Relaxed point defects in MgSiAsP (I212121)

Each is one defect in a periodic cell, named by the atoms that it adds and removes. Nearby atoms may have rearranged, and its site needn't be the most stable one. Unless it was free, the lattice is the bulk crystal's, which may come from another functional.

One interstitial Mn atom (As12Mg12MnP12Si12, charge +3, atomic moments summing to 3.9 μB), relaxed in r2SCAN:
49
Lattice="-2.8903 -8.7807 -5.218 2.8903 -8.7807 5.218 -11.5612 0 0" pbc="T T T"
Si -11.562 -10.333 -3.966
Mg -8.629 -7.291 -3.964
Mg -2.886 -7.335 -3.953
Si -5.73 -10.18 -3.941
As -4.56 -11.744 -2.652
As -10.317 -11.839 -2.589
As -12.802 -8.855 -2.627
As -7.039 -8.76 -2.587
As -10.34 -5.871 -2.634
As -4.543 -5.825 -2.583
Si -5.828 -13.139 -1.27
Mg -2.924 -10.29 -1.267
Si -11.615 -7.328 -1.295
Mg -2.806 -4.373 -1.303
Si -11.712 -13.157 -1.198
Mg -8.665 -10.27 -1.25
Si -5.738 -7.351 -1.239
Mg -8.714 -4.407 -1.214
P -10.113 -14.359 -0.072
P -10.166 -8.552 -0.078
P -4.157 -2.547 -0.14
P -4.376 -14.355 -0.029
P -7.207 -11.925 -0.001
P -4.322 -8.554 -0.014
P -1.481 -6.129 -0.029
P -10.131 -2.663 -0.028
P -1.419 -0.216 0.01
P -1.511 -11.953 0.07
P -7.229 -6.144 0.098
P -7.086 -0.408 0.161
Mg -5.592 -4.18 0.946
Mg -0.048 -4.383 1.149
Si -8.622 -13.115 1.239
Mg -5.755 -10.237 1.249
Mg -0.057 -10.193 1.236
Si -8.796 -7.374 1.223
Si -2.941 -7.314 1.229
Si -2.957 -13.184 1.284
As -9.899 -11.622 2.539
As -7.407 -8.697 2.612
As -1.687 -8.716 2.61
As -10.008 -5.861 2.59
As -4.267 -5.86 2.612
Mn -6.98 -5.832 2.614
As -4.166 -11.721 2.664
Si -2.857 -10.247 3.919
Si -8.668 -10.202 3.981
Mg -0.039 -7.331 4.04
Mg -5.617 -7.552 4.267

One interstitial Mn atom (As12Mg12MnP12Si12, charge +1, atomic moments summing to 3.7 μB), loosely relaxed in r2SCAN:
49
Lattice="-2.8903 -8.7807 -5.218 2.8903 -8.7807 5.218 -11.5612 0 0" pbc="T T T"
Mg -8.643 -7.308 -3.954
Mg -2.87 -7.317 -3.997
Si -11.561 -10.3 -3.946
Si -5.732 -10.21 -3.949
As -10.31 -11.788 -2.603
As -4.542 -11.728 -2.619
As -12.807 -8.812 -2.619
As -7.016 -8.776 -2.598
As -10.33 -5.866 -2.624
As -4.525 -5.844 -2.63
Si -5.819 -13.165 -1.271
Si -11.589 -7.322 -1.269
Si -5.747 -7.317 -1.26
Mg -2.838 -4.391 -1.297
Si -11.68 -13.175 -1.242
Mg -8.671 -10.259 -1.246
Mg -2.906 -10.259 -1.237
Mg -8.686 -4.414 -1.23
P -10.116 -14.36 -0.058
P -4.21 -2.592 -0.101
P -4.367 -14.357 -0.001
P -7.216 -11.946 -0.003
P -10.125 -8.519 -0.035
P -4.326 -8.52 -0.008
P -7.218 -6.131 0.025
P -1.47 -6.117 -0.016
P -10.108 -2.674 -0.017
P -1.403 -0.254 0.004
P -1.47 -11.943 0.052
P -7.127 -0.359 0.111
Mg -5.642 -4.246 1.023
Si -8.642 -13.153 1.23
Mg -5.766 -10.236 1.229
Mg -0.015 -10.201 1.239
Mg -0.039 -4.37 1.166
Si -2.921 -13.167 1.265
Si -8.73 -7.32 1.273
Si -2.926 -7.295 1.254
As -9.904 -11.679 2.559
As -4.152 -11.712 2.635
As -7.398 -8.754 2.622
As -1.666 -8.733 2.609
As -10.057 -5.861 2.623
Mn -7.226 -5.857 2.587
As -4.251 -5.849 2.61
Si -2.864 -10.244 3.929
Si -8.656 -10.244 3.956
Mg -0.04 -7.352 4.074
Mg -5.646 -7.482 4.177

One interstitial Mn atom (As12Mg12MnP12Si12, charge -1, atomic moments summing to 3.3 μB), loosely relaxed in r2SCAN:
49
Lattice="-2.8903 -8.7807 -5.218 2.8903 -8.7807 5.218 -11.5612 0 0" pbc="T T T"
Si -11.538 -10.285 -3.96
Si -5.737 -10.21 -3.951
Mg -2.84 -7.302 -4.011
Mg -8.661 -7.31 -3.949
As -4.535 -5.855 -2.656
As -10.321 -11.787 -2.624
As -4.532 -11.713 -2.611
As -12.799 -8.801 -2.628
As -7.012 -8.777 -2.592
As -10.318 -5.853 -2.601
Si -11.654 -13.216 -1.255
Si -5.801 -13.159 -1.262
Mg -8.682 -10.274 -1.258
Si -11.576 -7.327 -1.268
Mg -2.867 -4.412 -1.301
Mg -2.893 -10.24 -1.227
Si -5.765 -7.284 -1.233
Mg -8.651 -4.397 -1.217
P -10.077 -14.432 -0.093
P -4.228 -2.607 -0.08
P -4.37 -14.344 0.029
P -7.223 -11.962 0.004
P -1.461 -11.942 0.021
P -10.112 -8.526 -0.029
P -4.314 -8.5 -0.003
P -7.204 -6.081 0.039
P -1.46 -6.114 -0.033
P -10.102 -2.681 0.002
P -1.383 -0.271 0.026
P -7.152 -0.313 0.06
Mg -5.668 -4.274 1.056
Si -8.67 -13.204 1.209
Mg -5.778 -10.224 1.209
Mg 0.002 -10.217 1.24
Mg -0.031 -4.378 1.19
Si -2.913 -13.138 1.261
Si -8.714 -7.32 1.291
Si -2.893 -7.282 1.257
As -9.904 -11.717 2.569
As -4.148 -11.685 2.627
As -7.414 -8.781 2.63
As -1.635 -8.737 2.621
Mn -7.4 -5.817 2.556
As -4.198 -5.832 2.596
As 1.447 -5.895 2.654
Si -2.863 -10.23 3.942
Si -8.654 -10.272 3.963
Mg -5.67 -7.434 4.073
Mg -0.041 -7.363 4.139

One interstitial Mn atom (As12Mg12MnP12Si12, charge -3), loosely relaxed in r2SCAN:
49
Lattice="-2.8903 -8.7807 -5.218 2.8903 -8.7807 5.218 -11.5612 0 0" pbc="T T T"
Mn -8.167 -10.103 -4.261
Si -5.891 -10.38 -4.083
Mg -2.957 -7.369 -4.011
Si -11.618 -10.179 -3.922
Mg -8.535 -7.425 -3.837
As -4.61 -5.868 -2.676
As -10.33 -11.661 -2.612
As -4.541 -11.724 -2.601
As -12.867 -8.754 -2.516
As -10.253 -5.889 -2.546
As -6.903 -8.998 -2.36
Mg -2.819 -4.523 -1.367
Si -5.776 -13.197 -1.27
Si -5.937 -7.199 -1.254
Si -11.562 -13.18 -1.241
Mg -2.98 -10.215 -1.171
Si -11.553 -7.316 -1.201
Mg -8.66 -4.305 -1.205
Mg -8.737 -10.269 -1.149
P -4.208 -2.829 -0.331
P -4.403 -8.384 -0.054
P -10.13 -14.412 0.032
P -4.365 -14.393 0.038
P -7.253 -12.04 -0.011
P -1.47 -11.966 -0.018
P -1.422 -6.081 0.009
P -10.152 -2.654 0.044
P -1.468 -0.333 0.005
P -10.113 -8.506 0.073
P -7.257 -5.981 0.116
P -7.205 -0.254 0.115
Mg -5.826 -10.201 1.077
Mg -0.024 -10.279 1.23
Si -2.925 -7.263 1.216
Mg -5.686 -4.223 1.173
Si -8.634 -13.237 1.276
Si -2.943 -13.123 1.253
Si -8.659 -7.284 1.315
Mg -0.001 -4.398 1.289
As -1.694 -8.783 2.47
As -9.881 -11.723 2.567
As -4.191 -11.61 2.573
As -7.368 -8.775 2.627
As -4.184 -5.826 2.594
As -9.971 -5.913 2.703
Si -8.669 -10.242 3.962
Si -2.85 -10.2 3.972
Mg -0.124 -7.457 4.059
Mg -5.698 -7.333 4.078

One interstitial Mn atom (As12Mg12MnP12Si12, charge -2, atomic moments summing to 2 μB), loosely relaxed in r2SCAN:
49
Lattice="-2.8903 -8.7807 -5.218 2.8903 -8.7807 5.218 -11.5612 0 0" pbc="T T T"
Mn -8.151 -10.103 -4.297
Si -5.848 -10.391 -4.031
Mg -2.954 -7.361 -4.012
Si -11.639 -10.191 -3.918
Mg -8.563 -7.374 -3.851
As -4.59 -5.858 -2.665
As -10.327 -11.671 -2.617
As -4.514 -11.745 -2.581
As -12.873 -8.752 -2.527
As -10.276 -5.883 -2.544
As -6.936 -8.961 -2.374
Mg -2.774 -4.525 -1.394
Si -5.775 -13.206 -1.263
Si -5.903 -7.197 -1.25
Si -11.567 -13.175 -1.246
Mg -2.969 -10.214 -1.169
Si -11.558 -7.323 -1.205
Mg -8.669 -4.324 -1.21
Mg -8.722 -10.288 -1.105
P -4.204 -2.846 -0.312
P -10.142 -14.383 0.041
P -4.352 -14.393 0.033
P -7.236 -12.042 0.001
P -1.457 -11.954 -0.015
P -4.401 -8.403 -0.045
P -1.424 -6.093 0.011
P -10.144 -2.658 0.033
P -1.468 -0.329 0.01
P -10.118 -8.506 0.071
P -7.262 -6.007 0.095
P -7.246 -0.239 0.093
Mg -5.831 -10.2 1.097
Si -2.919 -13.132 1.244
Mg -0.029 -10.257 1.245
Si -2.927 -7.271 1.217
Mg -5.708 -4.285 1.187
Si -8.634 -13.224 1.278
Si -8.662 -7.288 1.315
Mg 0.007 -4.404 1.273
As -4.202 -11.645 2.548
As -1.705 -8.769 2.506
As -9.871 -11.7 2.56
As -7.378 -8.771 2.632
As -4.172 -5.837 2.6
As -9.965 -5.898 2.689
Si -2.911 -10.214 3.936
Si -8.664 -10.235 3.968
Mg -0.099 -7.433 4.054
Mg -5.736 -7.298 4.062

One interstitial Mn atom (As12Mg12MnP12Si12, atomic moments summing to 3 μB), relaxed in r2SCAN:
49
Lattice="-2.8903 -8.7807 -5.218 2.8903 -8.7807 5.218 -11.5612 0 0" pbc="T T T"
Si -11.544 -10.268 -3.963
Mg -2.855 -7.324 -4.007
Si -5.742 -10.219 -3.938
Mg -8.662 -7.307 -3.949
As -10.326 -11.759 -2.607
As -4.526 -11.717 -2.604
As -12.801 -8.806 -2.614
As -7.016 -8.771 -2.592
As -4.521 -5.865 -2.624
As -10.323 -5.84 -2.615
Si -11.656 -13.205 -1.271
Si -5.795 -13.169 -1.264
Si -11.575 -7.312 -1.28
Mg -2.858 -4.39 -1.289
Mg -8.671 -10.267 -1.25
Mg -2.879 -10.263 -1.217
Si -5.761 -7.307 -1.226
Mg -8.657 -4.403 -1.221
P -10.095 -14.426 -0.082
P -4.238 -2.605 -0.076
P -4.361 -14.355 0.024
P -7.216 -11.963 -0.008
P -1.437 -11.969 0.046
P -10.102 -8.501 -0.047
P -4.312 -8.518 0.001
P -7.202 -6.079 0.048
P -1.463 -6.119 -0.029
P -10.096 -2.672 -0.004
P -1.398 -0.281 0.023
P -7.15 -0.311 0.051
Mg -5.673 -4.257 1.096
Si -8.667 -13.174 1.207
Mg -5.78 -10.231 1.22
Mg 0.017 -10.208 1.215
Mg -0.034 -4.369 1.171
Si -2.899 -13.171 1.274
Si -8.733 -7.3 1.288
Si -2.895 -7.299 1.257
As -9.903 -11.695 2.563
As -4.146 -11.7 2.614
As -7.424 -8.769 2.606
As -1.633 -8.749 2.606
As 1.436 -5.878 2.64
Mn -7.411 -5.828 2.585
As -4.197 -5.841 2.598
Si -2.864 -10.238 3.926
Si -8.649 -10.26 3.958
Mg -5.678 -7.45 4.07
Mg -0.039 -7.369 4.111

One interstitial Mn atom (As12Mg12MnP12Si12, charge +2, atomic moments summing to 4.5 μB), relaxed in r2SCAN:
49
Lattice="-2.8903 -8.7807 -5.218 2.8903 -8.7807 5.218 -11.5612 0 0" pbc="T T T"
Si -11.56 -10.311 -3.954
Si -5.734 -10.195 -3.95
Mg -8.631 -7.3 -3.961
Mg -2.895 -7.325 -3.955
As -10.307 -11.807 -2.603
As -4.55 -11.738 -2.642
As -12.809 -8.834 -2.624
As -7.037 -8.781 -2.595
As -10.337 -5.873 -2.634
As -4.553 -5.837 -2.594
Si -5.824 -13.147 -1.27
Mg -2.925 -10.271 -1.255
Si -11.611 -7.323 -1.286
Si -5.767 -7.342 -1.255
Mg -2.82 -4.389 -1.304
Si -11.672 -13.143 -1.201
Mg -8.671 -10.272 -1.243
Mg -8.712 -4.407 -1.231
P -10.164 -8.549 -0.059
P -4.171 -2.567 -0.14
P -10.126 -14.357 -0.023
P -4.368 -14.36 -0.025
P -7.215 -11.943 0.006
P -4.336 -8.531 -0.017
P -7.245 -6.137 0.044
P -1.476 -6.121 -0.016
P -10.12 -2.664 -0.021
P -1.413 -0.228 0.006
P -1.501 -11.949 0.057
P -7.095 -0.391 0.14
Mg -5.624 -4.197 0.936
Si -8.64 -13.131 1.249
Mg -5.767 -10.233 1.238
Si -8.762 -7.377 1.223
Si -2.943 -7.305 1.237
Mg -0.032 -4.383 1.168
Si -2.947 -13.18 1.275
Mg -0.046 -10.209 1.251
As -9.902 -11.651 2.561
As -4.165 -11.716 2.644
As -7.396 -8.717 2.627
As -1.683 -8.719 2.605
As -9.978 -5.86 2.6
Mn -6.99 -5.838 2.612
As -4.262 -5.848 2.609
Si -2.859 -10.248 3.916
Si -8.665 -10.218 3.968
Mg -0.029 -7.335 4.034
Mg -5.633 -7.52 4.274
